Relaxed structures from a DFT study of atomic F adsorbed on bare α-Al2O3(1-102)

They can include metastable forms and reference structures, such as a clean host or a free molecule. Learned potentials proposed many of the starting structures, and made any amorphous part.

A slab (Al60FO90, net moment 1 μB), relaxed in r2SCAN+rVV10 with the first 50 atoms held:
151
Lattice="10.7983 0 0 0.6738 11.2722 0 0 0 26" pbc="T T F"
O 1.942 0.214 5
O 6.597 0.615 5
O 8.556 2.468 5
O 2.412 2.869 5
O 4.371 4.723 5
O 9.026 5.123 5
O 10.985 6.977 5
O 4.841 7.378 5
O 6.8 9.231 5
O 0.657 9.632 5
Al 8.32 0.701 5.405
Al 1.066 1.7 5.405
Al 4.136 2.955 5.405
Al 7.68 3.955 5.405
Al 10.749 5.21 5.405
Al 3.495 6.209 5.405
Al 6.565 7.464 5.405
Al 10.109 8.464 5.405
Al 2.38 9.719 5.405
Al 5.924 10.718 5.405
O 10.227 0.906 5.92
O 4.373 1.151 5.92
O 6.042 3.16 5.92
O 10.987 3.405 5.92
O 1.858 5.415 5.92
O 6.802 5.66 5.92
O 8.472 7.669 5.92
O 2.618 7.914 5.92
O 4.287 9.924 5.92
O 9.231 10.169 5.92
Al 2.884 0.315 6.686
Al 6.163 1.457 6.686
Al 9.498 2.569 6.686
Al 1.978 3.712 6.686
Al 5.314 4.824 6.686
Al 8.592 5.966 6.686
Al 1.129 7.078 6.686
Al 4.408 8.221 6.686
Al 7.743 9.333 6.686
Al 11.021 10.475 6.686
O 7.975 1.323 7.135
O 1.775 1.754 7.135
O 3.791 3.577 7.135
O 8.389 4.008 7.135
O 10.404 5.831 7.135
O 4.204 6.263 7.135
O 6.22 8.086 7.135
O 10.818 8.517 7.135
O 2.035 10.34 7.135
O 6.633 10.772 7.135
O 5.488 1.723 8.411
O 10.096 2.152 8.411
O 1.302 3.981 8.412
O 5.911 4.405 8.411
O 7.915 6.235 8.412
O 1.723 6.66 8.411
O 3.732 8.49 8.41
O 8.337 8.914 8.413
O 10.344 10.742 8.412
O 4.154 11.17 8.411
Al 8.594 0.925 8.805
Al 1.108 2.053 8.804
Al 4.409 3.179 8.801
Al 7.721 4.306 8.805
Al 11.021 5.438 8.805
Al 3.533 6.565 8.804
Al 6.834 7.69 8.806
Al 10.148 8.818 8.804
Al 2.655 9.945 8.805
Al 5.961 11.068 8.805
O 7.097 0.09 9.501
O 1.235 0.347 9.496
O 2.913 2.352 9.497
O 7.849 2.597 9.498
O 9.526 4.606 9.497
O 3.665 4.854 9.497
O 5.339 6.856 9.494
O 10.276 7.111 9.498
O 1.155 9.114 9.495
O 6.088 9.362 9.503
Al 3.038 0.644 10.196
Al 6.353 1.761 10.189
Al 9.66 2.897 10.187
Al 2.167 4.027 10.189
Al 5.47 5.153 10.186
Al 8.777 6.287 10.19
Al 1.286 7.409 10.191
Al 4.591 8.532 10.202
Al 7.898 9.65 10.195
Al 11.214 10.785 10.194
O 4.851 0.546 10.582
O 9.461 0.971 10.582
O 0.669 2.803 10.583
O 5.276 3.22 10.576
O 7.28 5.051 10.581
O 1.091 5.482 10.585
O 3.091 7.309 10.574
O 7.69 7.734 10.589
O 9.707 9.559 10.585
O 3.516 9.991 10.583
O 2.379 0.962 11.857
O 6.97 1.369 11.859
O 8.992 3.196 11.857
O 2.789 3.639 11.863
O 4.802 5.438 11.863
O 9.402 5.888 11.856
O 0.621 7.702 11.863
O 5.18 8.103 11.873
O 7.215 9.947 11.865
O 1.035 10.388 11.856
Al 5.433 0.107 12.307
Al 8.782 1.242 12.304
Al 1.269 2.38 12.308
Al 4.59 3.484 12.279
Al 7.9 4.636 12.294
Al 0.42 5.763 12.309
Al 3.729 6.951 12.302
Al 6.943 8.011 12.313
Al 10.31 9.14 12.308
Al 2.858 10.242 12.321
O 10.572 1.558 13.077
O 4.73 1.812 13.09
O 6.393 3.797 13.066
O 0.544 4.055 13.076
O 2.237 6.071 13.092
O 7.151 6.301 13.066
O 8.809 8.317 13.087
O 2.962 8.538 13.094
O 4.622 10.596 13.063
O 9.578 10.813 13.063
Al 3.086 0.984 13.603
Al 6.618 1.981 13.586
Al 9.698 3.249 13.592
Al 2.43 4.269 13.586
Al 5.573 5.445 13.553
Al 9.055 6.516 13.584
Al 1.335 7.769 13.608
Al 7.962 9.997 13.579
Al 0.682 11.014 13.584
O 6.393 0.201 13.98
O 8.339 2.083 13.988
O 2.232 2.498 13.997
O 4.16 4.375 14.021
O 8.822 4.74 13.983
O 10.781 6.593 13.988
O 4.727 6.951 13.999
O 6.557 8.838 13.97
Al 4.751 8.905 13.992
O 11.238 9.25 13.988
O 2.392 11.119 13.972
F 4.24 9.277 15.536

A slab (Al60FO90, net moment 1 μB), relaxed in r2SCAN+rVV10 with the first 50 atoms held:
151
Lattice="10.7983 0 0 0.6738 11.2722 0 0 0 26" pbc="T T F"
O 1.942 0.214 5
O 6.597 0.615 5
O 8.556 2.468 5
O 2.412 2.869 5
O 4.371 4.723 5
O 9.026 5.123 5
O 10.985 6.977 5
O 4.841 7.378 5
O 6.8 9.231 5
O 0.657 9.632 5
Al 8.32 0.701 5.405
Al 1.066 1.7 5.405
Al 4.136 2.955 5.405
Al 7.68 3.955 5.405
Al 10.749 5.21 5.405
Al 3.495 6.209 5.405
Al 6.565 7.464 5.405
Al 10.109 8.464 5.405
Al 2.38 9.719 5.405
Al 5.924 10.718 5.405
O 10.227 0.906 5.92
O 4.373 1.151 5.92
O 6.042 3.16 5.92
O 10.987 3.405 5.92
O 1.858 5.415 5.92
O 6.802 5.66 5.92
O 8.472 7.669 5.92
O 2.618 7.914 5.92
O 4.287 9.924 5.92
O 9.231 10.169 5.92
Al 2.884 0.315 6.686
Al 6.163 1.457 6.686
Al 9.498 2.569 6.686
Al 1.978 3.712 6.686
Al 5.314 4.824 6.686
Al 8.592 5.966 6.686
Al 1.129 7.078 6.686
Al 4.408 8.221 6.686
Al 7.743 9.333 6.686
Al 11.021 10.475 6.686
O 7.975 1.323 7.135
O 1.775 1.754 7.135
O 3.791 3.577 7.135
O 8.389 4.008 7.135
O 10.404 5.831 7.135
O 4.204 6.263 7.135
O 6.22 8.086 7.135
O 10.818 8.517 7.135
O 2.035 10.34 7.135
O 6.633 10.772 7.135
O 5.486 1.727 8.41
O 10.094 2.152 8.409
O 1.302 3.981 8.411
O 5.912 4.408 8.412
O 7.916 6.233 8.414
O 1.724 6.662 8.413
O 3.732 8.488 8.413
O 8.339 8.914 8.413
O 10.344 10.74 8.41
O 4.153 11.168 8.41
Al 8.596 0.927 8.804
Al 1.103 2.054 8.804
Al 4.407 3.185 8.804
Al 7.721 4.305 8.806
Al 11.022 5.437 8.806
Al 3.534 6.561 8.805
Al 6.838 7.691 8.804
Al 10.149 8.813 8.805
Al 2.652 9.943 8.804
Al 5.961 11.071 8.802
O 7.095 0.097 9.496
O 1.232 0.343 9.494
O 2.911 2.351 9.494
O 7.846 2.598 9.493
O 9.526 4.601 9.504
O 3.665 4.856 9.496
O 5.343 6.861 9.498
O 10.272 7.107 9.503
O 1.155 9.111 9.5
O 6.094 9.364 9.499
Al 3.032 0.646 10.188
Al 6.352 1.772 10.185
Al 9.657 2.894 10.2
Al 2.166 4.024 10.192
Al 5.48 5.155 10.191
Al 8.774 6.271 10.197
Al 1.284 7.403 10.197
Al 4.595 8.531 10.192
Al 7.902 9.664 10.188
Al 11.208 10.787 10.19
O 4.845 0.545 10.573
O 9.46 0.967 10.573
O 0.666 2.797 10.58
O 5.274 3.228 10.581
O 7.288 5.046 10.592
O 1.088 5.482 10.582
O 3.095 7.308 10.586
O 7.703 7.734 10.588
O 9.707 9.564 10.585
O 3.516 9.988 10.583
O 2.361 0.94 11.854
O 6.96 1.367 11.861
O 8.975 3.148 11.871
O 2.788 3.643 11.852
O 4.808 5.462 11.857
O 9.397 5.867 11.869
O 0.61 7.704 11.865
O 5.218 8.146 11.862
O 7.233 9.968 11.861
O 1.019 10.391 11.863
Al 5.443 0.119 12.275
Al 8.812 1.304 12.298
Al 1.238 2.388 12.319
Al 4.576 3.516 12.294
Al 7.932 4.57 12.312
Al 0.409 5.729 12.313
Al 3.688 6.893 12.315
Al 7.024 8.007 12.309
Al 10.314 9.156 12.307
Al 2.831 10.258 12.305
O 10.555 1.534 13.094
O 4.716 1.792 13.059
O 6.389 3.807 13.066
O 0.562 4.053 13.065
O 2.199 6.069 13.09
O 7.162 6.31 13.099
O 8.816 8.325 13.068
O 2.965 8.559 13.073
O 4.646 10.574 13.073
O 9.57 10.847 13.095
Al 3.071 0.991 13.582
Al 6.537 2.016 13.551
Al 2.428 4.245 13.605
Al 5.519 5.51 13.585
Al 9.026 6.517 13.582
Al 1.322 7.753 13.592
Al 4.865 8.767 13.591
Al 7.958 10.021 13.585
Al 0.683 11.023 13.608
O 6.42 0.25 14.019
O 8.261 2.146 14
O 2.22 2.475 13.968
Al 9.888 3.231 13.993
O 4.165 4.343 13.981
O 8.834 4.701 13.969
O 10.746 6.589 13.988
O 4.645 6.999 13.991
O 6.592 8.876 13.997
O 11.242 9.243 13.99
O 2.413 11.085 13.984
F 10.467 3.006 15.54
